Relaxed surfaces of Ag2CrO4 (Fddd)

Miller indices refer to the conventional cell with roughly a = 6.0 Å, b = 12.8 Å, c = 10.2 Å. A slab's termination, or an adsorbate's site, needn't be the most stable one. Unless it was free, the lattice is the bulk crystal's, which may come from another functional.

A (110) slab (16 Ag, 8 Cr and 32 O atoms), relaxed in r2SCAN with the first 24 atoms held:
56
Lattice="6.8722 0 0 0 9.896 0 0 0 25.476" pbc="T T F"
O 4.622 5.206 10.907
O 1.186 9.638 10.907
Ag 6.787 2.187 11.32
Ag 3.35 2.761 11.32
Ag 6.787 5.235 11.32
Cr 3.35 6.185 11.32
Cr 6.787 8.659 11.32
Ag 3.35 9.609 11.32
O 2.078 5.206 11.732
O 5.515 9.638 11.732
O 3.728 7.164 12.603
O 0.292 7.68 12.603
O 1.476 2.216 12.873
O 4.912 2.732 12.873
O 3.125 0.258 13.744
O 6.561 4.69 13.744
Ag 5.289 0.287 14.156
Cr 1.853 1.237 14.156
Cr 5.289 3.711 14.156
Ag 1.853 4.661 14.156
Ag 5.289 7.135 14.156
Ag 1.853 7.709 14.156
O 0.581 0.258 14.569
O 4.017 4.69 14.569
O 5.825 2.346 7.102
O 2.389 2.602 7.102
O 4.4 0.167 7.761
O 0.964 4.781 7.761
Ag 2.264 0.454 8.057
Ag 5.701 4.494 8.057
Cr 5.689 1.193 8.202
Cr 2.253 3.755 8.202
O 0.18 0.289 8.253
O 3.616 4.659 8.253
Ag 0.65 6.515 8.894
Ag 4.086 8.329 8.894
O 5.38 1.903 9.683
O 1.944 3.045 9.683
O 2.841 7.085 10.017
O 6.277 7.759 10.017
O 2.362 2.137 15.459
O 5.799 2.811 15.459
O 6.696 6.851 15.793
O 3.259 7.993 15.793
Ag 4.554 1.567 16.582
Ag 1.118 3.381 16.582
O 5.024 5.237 17.223
O 1.588 9.607 17.223
Cr 6.387 6.141 17.274
Cr 2.951 8.703 17.274
Ag 2.939 5.402 17.419
Ag 6.375 9.442 17.419
O 0.804 5.115 17.715
O 4.24 9.729 17.715
O 6.251 7.294 18.374
O 2.815 7.55 18.374
